Relaxed structures from a DFT study of CHC adsorbed on Ru(10-15)

They can include metastable forms and reference structures, such as a clean host or a free molecule. Learned potentials proposed many of the starting structures, and made any amorphous part.

A slab (C2HRu80), relaxed in rev-vdW-DF2 with the first 40 atoms held:
83
Lattice="12.5651 0 0 -1.1695 10.7792 0 0 0 22.5" pbc="T T F"
Ru 6.883 0.747 6
Ru 6.591 3.442 6
Ru 6.299 6.136 6
Ru 6.006 8.831 6
Ru 0.308 0.034 6.134
Ru 0.016 2.728 6.134
Ru -0.276 5.423 6.134
Ru -0.569 8.118 6.134
Ru 4.544 1.856 6.804
Ru 4.252 4.551 6.804
Ru 3.96 7.246 6.804
Ru 3.667 9.941 6.804
Ru 10.535 1.143 6.937
Ru 10.242 3.838 6.937
Ru 9.95 6.533 6.937
Ru 9.657 9.227 6.937
Ru 2.498 0.271 7.607
Ru 2.205 2.966 7.607
Ru 1.913 5.661 7.607
Ru 1.621 8.355 7.607
Ru 8.196 2.252 7.741
Ru 7.903 4.947 7.741
Ru 7.611 7.642 7.741
Ru 7.318 10.337 7.741
Ru 0.159 1.381 8.411
Ru -0.134 4.075 8.411
Ru -0.426 6.77 8.411
Ru -0.718 9.465 8.411
Ru 6.149 0.667 8.544
Ru 5.857 3.362 8.544
Ru 5.564 6.057 8.544
Ru 5.272 8.752 8.544
Ru 10.385 2.49 9.214
Ru 10.092 5.185 9.214
Ru 9.8 7.88 9.214
Ru 9.508 10.574 9.214
Ru 3.81 1.777 9.348
Ru 3.518 4.471 9.348
Ru 3.225 7.166 9.348
Ru 2.933 9.861 9.348
Ru 8.335 0.901 10.012
Ru 8.029 3.598 9.989
Ru 7.75 6.298 10.011
Ru 7.473 8.991 10.009
Ru 1.77 0.192 10.113
Ru 1.477 2.883 10.121
Ru 1.183 5.585 10.12
Ru 0.89 8.276 10.112
Ru 6.007 2.024 10.802
Ru 5.714 4.702 10.802
Ru 5.411 7.414 10.797
Ru 5.119 10.09 10.8
Ru 11.685 3.994 10.947
Ru 11.09 9.383 10.944
Ru 11.974 1.311 10.95
Ru 11.392 6.677 10.95
Ru 3.933 0.425 11.647
Ru 3.637 3.123 11.642
Ru 3.345 5.813 11.649
Ru 3.05 8.512 11.643
Ru 9.652 2.356 11.72
Ru 9.349 5.159 11.719
Ru 9.043 7.79 11.739
Ru 8.749 10.5 11.737
Ru 1.61 1.509 12.33
Ru 1.286 4.231 12.324
Ru 1.021 6.952 12.33
Ru 0.695 9.619 12.324
Ru 7.53 0.785 12.476
Ru 6.939 6.24 12.474
Ru 6.68 8.905 12.474
Ru 7.271 3.518 12.608
Ru 11.887 2.692 13.131
Ru 11.602 5.308 13.131
Ru 11.319 8.047 13.088
Ru 11.028 10.737 13.089
Ru 5.32 1.943 13.235
C 9.195 3.724 13.2
Ru 5.029 4.636 13.235
Ru 4.724 7.332 13.232
Ru 4.436 10.022 13.236
C 10.332 3.846 14.038
H 10.239 3.836 15.138

A slab (C2HRu80), relaxed in rev-vdW-DF2 with the first 40 atoms held:
83
Lattice="12.5651 0 0 -1.1695 10.7792 0 0 0 22.5" pbc="T T F"
Ru 6.883 0.747 6
Ru 6.591 3.442 6
Ru 6.299 6.136 6
Ru 6.006 8.831 6
Ru 0.308 0.034 6.134
Ru 0.016 2.728 6.134
Ru -0.276 5.423 6.134
Ru -0.569 8.118 6.134
Ru 4.544 1.856 6.804
Ru 4.252 4.551 6.804
Ru 3.96 7.246 6.804
Ru 3.667 9.941 6.804
Ru 10.535 1.143 6.937
Ru 10.242 3.838 6.937
Ru 9.95 6.533 6.937
Ru 9.657 9.227 6.937
Ru 2.498 0.271 7.607
Ru 2.205 2.966 7.607
Ru 1.913 5.661 7.607
Ru 1.621 8.355 7.607
Ru 8.196 2.252 7.741
Ru 7.903 4.947 7.741
Ru 7.611 7.642 7.741
Ru 7.318 10.337 7.741
Ru 0.159 1.381 8.411
Ru -0.134 4.075 8.411
Ru -0.426 6.77 8.411
Ru -0.718 9.465 8.411
Ru 6.149 0.667 8.544
Ru 5.857 3.362 8.544
Ru 5.564 6.057 8.544
Ru 5.272 8.752 8.544
Ru 10.385 2.49 9.214
Ru 10.092 5.185 9.214
Ru 9.8 7.88 9.214
Ru 9.508 10.574 9.214
Ru 3.81 1.777 9.348
Ru 3.518 4.471 9.348
Ru 3.225 7.166 9.348
Ru 2.933 9.861 9.348
Ru 8.341 0.906 10.007
Ru 8.054 3.6 10.009
Ru 7.77 6.301 10.02
Ru 7.471 8.989 10.02
Ru 1.766 0.194 10.12
Ru 1.474 2.891 10.109
Ru 1.179 5.58 10.114
Ru 0.888 8.279 10.122
Ru 6 2.014 10.798
Ru 5.706 4.709 10.803
Ru 5.414 7.404 10.798
Ru 5.124 10.1 10.799
Ru 11.981 1.295 10.943
Ru 11.668 3.988 10.941
Ru 11.392 6.688 10.944
Ru 11.101 9.376 10.925
Ru 3.921 0.419 11.644
Ru 3.639 3.127 11.636
Ru 3.339 5.808 11.637
Ru 3.04 8.511 11.646
Ru 9.623 2.41 11.734
Ru 9.336 5.086 11.739
Ru 9.012 7.779 11.836
Ru 8.742 10.509 11.797
Ru 1.631 1.573 12.32
Ru 1.262 4.224 12.328
Ru 1.025 6.907 12.331
Ru 0.7 9.636 12.342
Ru 7.531 0.826 12.475
Ru 7.255 3.515 12.473
Ru 6.942 6.188 12.479
Ru 6.622 8.904 12.486
Ru 11.905 2.649 13.09
Ru 11.613 5.336 13.09
Ru 11.317 8.014 13.089
Ru 11.022 10.761 13.102
Ru 5.309 1.939 13.23
Ru 5.016 4.629 13.236
Ru 4.707 7.321 13.229
Ru 4.417 10.03 13.233
C 9.506 9.449 13.414
C 9.405 8.178 13.928
H 8.961 7.749 14.827

A slab (C2HRu80), relaxed in rev-vdW-DF2 with the first 40 atoms held:
83
Lattice="12.5651 0 0 -1.1695 10.7792 0 0 0 22.5" pbc="T T F"
Ru 6.883 0.747 6
Ru 6.591 3.442 6
Ru 6.299 6.136 6
Ru 6.006 8.831 6
Ru 0.308 0.034 6.134
Ru 0.016 2.728 6.134
Ru -0.276 5.423 6.134
Ru -0.569 8.118 6.134
Ru 4.544 1.856 6.804
Ru 4.252 4.551 6.804
Ru 3.96 7.246 6.804
Ru 3.667 9.941 6.804
Ru 10.535 1.143 6.937
Ru 10.242 3.838 6.937
Ru 9.95 6.533 6.937
Ru 9.657 9.227 6.937
Ru 2.498 0.271 7.607
Ru 2.205 2.966 7.607
Ru 1.913 5.661 7.607
Ru 1.621 8.355 7.607
Ru 8.196 2.252 7.741
Ru 7.903 4.947 7.741
Ru 7.611 7.642 7.741
Ru 7.318 10.337 7.741
Ru 0.159 1.381 8.411
Ru -0.134 4.075 8.411
Ru -0.426 6.77 8.411
Ru -0.718 9.465 8.411
Ru 6.149 0.667 8.544
Ru 5.857 3.362 8.544
Ru 5.564 6.057 8.544
Ru 5.272 8.752 8.544
Ru 10.385 2.49 9.214
Ru 10.092 5.185 9.214
Ru 9.8 7.88 9.214
Ru 9.508 10.574 9.214
Ru 3.81 1.777 9.348
Ru 3.518 4.471 9.348
Ru 3.225 7.166 9.348
Ru 2.933 9.861 9.348
Ru 8.347 0.903 10.014
Ru 8.056 3.602 10.008
Ru 7.748 6.291 10.006
Ru 7.45 8.989 10.009
Ru 1.771 0.193 10.117
Ru 1.47 2.889 10.11
Ru 1.184 5.58 10.112
Ru 0.891 8.273 10.121
Ru 5.998 2.024 10.801
Ru 5.707 4.701 10.802
Ru 5.407 7.401 10.78
Ru 5.128 10.091 10.804
Ru 11.67 3.995 10.944
Ru 11.395 6.699 10.945
Ru 11.111 9.389 10.918
Ru 11.969 1.294 10.951
Ru 3.635 3.121 11.639
Ru 3.346 5.813 11.649
Ru 3.044 8.512 11.644
Ru 3.927 0.425 11.65
Ru 9.629 2.417 11.739
Ru 9.333 5.106 11.734
Ru 9.069 7.777 11.73
Ru 8.746 10.504 11.789
Ru 1.597 1.547 12.323
Ru 1.275 4.23 12.325
Ru 1.026 6.903 12.327
Ru 0.7 9.62 12.331
Ru 7.521 0.852 12.475
Ru 7.267 3.524 12.473
Ru 6.948 6.195 12.473
Ru 6.682 8.919 12.582
Ru 11.914 2.655 13.088
Ru 11.613 5.361 13.085
Ru 11.269 8.065 13.106
Ru 11.031 10.729 13.107
Ru 5.308 1.943 13.235
Ru 5.025 4.641 13.234
Ru 4.734 7.342 13.226
Ru 4.416 10.032 13.235
C 9.487 9.116 13.355
C 8.245 9.604 13.77
H 8.067 10.142 14.711
